Relaxed structures: Nb6O

In Nb6O, one O atom in 4 was replaced by C, N or F. All runs used one cell of 28 atoms, in which the atoms and the lattice relaxed.

Nb6O (C2/m), relaxed in HSE06:
{"group": "C2/m", "cell": {"a": 4.876, "b": 9.648, "c": 4.856, "beta": 96.06}, "sites": [["Nb", "4i", 0.214, 0.5, 0.2832], ["Nb", "8j", 0.241, 0.1651, 0.2426], ["O", "2a", 0, 0, 0]]}

C substituting for O in Nb6O (C2/m), 1 in 4, relaxed in r2SCAN:
{"group": "C2/m", "cell": {"a": 11.417, "b": 9.657, "c": 9.808, "beta": 121.33}, "sites": [["C", "2a", 0, 0, 0], ["Nb", "4i", 0.1418, 0, 0.9272], ["Nb", "4i", 0.1418, 0.5, 0.177], ["Nb", "4i", 0.1418, 0.5, 0.6778], ["Nb", "4i", 0.142, 0, 0.428], ["Nb", "8j", 0.1206, 0.3341, 0.9303], ["Nb", "8j", 0.1207, 0.1639, 0.1802], ["Nb", "8j", 0.121, 0.1659, 0.6801], ["Nb", "8j", 0.1212, 0.3349, 0.432], ["O", "2c", 0, 0, 0.5], ["O", "4i", 0.0009, 0.5, 0.2509]]}

C substituting for O in Nb6O (C2/m), 1 in 4, relaxed in PBEsol:
{"group": "C2/m", "cell": {"a": 11.338, "b": 9.578, "c": 9.716, "beta": 121.49}, "sites": [["C", "2a", 0, 0, 0], ["Nb", "4i", 0.1417, 0.5, 0.1772], ["Nb", "4i", 0.1418, 0.5, 0.678], ["Nb", "4i", 0.1419, 0, 0.9271], ["Nb", "4i", 0.142, 0, 0.4282], ["Nb", "8j", 0.1207, 0.1642, 0.1803], ["Nb", "8j", 0.1208, 0.3338, 0.9305], ["Nb", "8j", 0.1213, 0.3346, 0.432], ["Nb", "8j", 0.1213, 0.1661, 0.6803], ["O", "2c", 0, 0, 0.5], ["O", "4i", 0.0009, 0.5, 0.2508]]}

C substituting for O in Nb6O (C2/m), 1 in 4, relaxed in HSE06:
{"group": "C2/m", "cell": {"a": 11.368, "b": 9.613, "c": 9.77, "beta": 121.32}, "sites": [["C", "2a", 0, 0, 0], ["Nb", "4i", 0.1414, 0.5, 0.1769], ["Nb", "4i", 0.1417, 0.5, 0.6779], ["Nb", "4i", 0.1418, 0, 0.9272], ["Nb", "4i", 0.1419, 0, 0.4282], ["Nb", "8j", 0.1204, 0.3344, 0.9296], ["Nb", "8j", 0.1204, 0.1636, 0.1797], ["Nb", "8j", 0.1207, 0.1655, 0.6796], ["Nb", "8j", 0.1211, 0.3351, 0.4317], ["O", "2c", 0, 0, 0.5], ["O", "4i", 0.0009, 0.5, 0.2511]]}

N substituting for O in Nb6O (C2/m), 1 in 4, relaxed in r2SCAN:
{"group": "C2/m", "cell": {"a": 11.39, "b": 9.663, "c": 9.8, "beta": 121.38}, "sites": [["N", "2a", 0, 0, 0], ["Nb", "4i", 0.1401, 0, 0.9279], ["Nb", "4i", 0.1416, 0.5, 0.6775], ["Nb", "4i", 0.1418, 0.5, 0.177], ["Nb", "4i", 0.1421, 0, 0.4281], ["Nb", "8j", 0.1204, 0.1636, 0.1796], ["Nb", "8j", 0.1212, 0.1657, 0.681], ["Nb", "8j", 0.1214, 0.3345, 0.9308], ["Nb", "8j", 0.1214, 0.3346, 0.4315], ["O", "2c", 0, 0, 0.5], ["O", "4i", 0.0004, 0.5, 0.2503]]}

N substituting for O in Nb6O (C2/m), 1 in 4, relaxed in PBEsol:
{"group": "C2/m", "cell": {"a": 11.316, "b": 9.578, "c": 9.708, "beta": 121.51}, "sites": [["N", "2a", 0, 0, 0], ["Nb", "4i", 0.1402, 0, 0.9279], ["Nb", "4i", 0.1415, 0.5, 0.6777], ["Nb", "4i", 0.1417, 0.5, 0.1772], ["Nb", "4i", 0.142, 0, 0.4283], ["Nb", "8j", 0.1205, 0.1638, 0.1796], ["Nb", "8j", 0.1214, 0.166, 0.6812], ["Nb", "8j", 0.1215, 0.3341, 0.931], ["Nb", "8j", 0.1215, 0.3343, 0.4317], ["O", "2c", 0, 0, 0.5], ["O", "4i", 0.0004, 0.5, 0.2503]]}

N substituting for O in Nb6O (C2/m), 1 in 4, relaxed in HSE06:
{"group": "C2/m", "cell": {"a": 11.334, "b": 9.627, "c": 9.759, "beta": 121.41}, "sites": [["N", "2a", 0, 0, 0], ["Nb", "4i", 0.1401, 0, 0.9282], ["Nb", "4i", 0.1415, 0.5, 0.6777], ["Nb", "4i", 0.1416, 0.5, 0.1772], ["Nb", "4i", 0.142, 0, 0.4284], ["Nb", "8j", 0.1201, 0.1633, 0.1792], ["Nb", "8j", 0.1208, 0.1654, 0.6807], ["Nb", "8j", 0.121, 0.3348, 0.9304], ["Nb", "8j", 0.1211, 0.3349, 0.4312], ["O", "2c", 0, 0, 0.5], ["O", "4i", 0.0004, 0.5, 0.2504]]}

F substituting for O in Nb6O (C2/m), 1 in 4, relaxed in r2SCAN:
{"group": "C2/m", "cell": {"a": 11.393, "b": 9.711, "c": 9.793, "beta": 121.32}, "sites": [["F", "2a", 0, 0, 0], ["Nb", "4i", 0.1408, 0, 0.426], ["Nb", "4i", 0.141, 0.5, 0.1782], ["Nb", "4i", 0.1421, 0.5, 0.6776], ["Nb", "4i", 0.1463, 0, 0.9263], ["Nb", "8j", 0.1215, 0.3343, 0.9317], ["Nb", "8j", 0.1219, 0.3348, 0.4319], ["Nb", "8j", 0.1225, 0.1651, 0.681], ["Nb", "8j", 0.1253, 0.1708, 0.1872], ["O", "2c", 0, 0, 0.5], ["O", "4i", 0.0003, 0.5, 0.7496]]}

F substituting for O in Nb6O (C2/m), 1 in 4, relaxed in PBEsol:
{"group": "C2/m", "cell": {"a": 11.325, "b": 9.623, "c": 9.699, "beta": 121.43}, "sites": [["F", "2a", 0, 0, 0], ["Nb", "4i", 0.1405, 0, 0.4257], ["Nb", "4i", 0.1411, 0.5, 0.1784], ["Nb", "4i", 0.142, 0.5, 0.6776], ["Nb", "4i", 0.1463, 0, 0.9266], ["Nb", "8j", 0.1217, 0.334, 0.9318], ["Nb", "8j", 0.1221, 0.3345, 0.4318], ["Nb", "8j", 0.1226, 0.1654, 0.6811], ["Nb", "8j", 0.1257, 0.1713, 0.1874], ["O", "2c", 0, 0, 0.5], ["O", "4i", 0.0002, 0.5, 0.7496]]}

F substituting for O in Nb6O (C2/m), 1 in 4, relaxed in HSE06:
{"group": "C2/m", "cell": {"a": 11.331, "b": 9.681, "c": 9.747, "beta": 121.29}, "sites": [["F", "2a", 0, 0, 0], ["Nb", "4i", 0.1409, 0, 0.4266], ["Nb", "4i", 0.141, 0.5, 0.1785], ["Nb", "4i", 0.1423, 0.5, 0.6783], ["Nb", "4i", 0.1462, 0, 0.9262], ["Nb", "8j", 0.1211, 0.3346, 0.9314], ["Nb", "8j", 0.1215, 0.3351, 0.4318], ["Nb", "8j", 0.122, 0.1649, 0.6808], ["Nb", "8j", 0.1248, 0.1705, 0.1868], ["O", "2c", 0, 0, 0.5], ["O", "4i", 0.0002, 0.5, 0.7495]]}
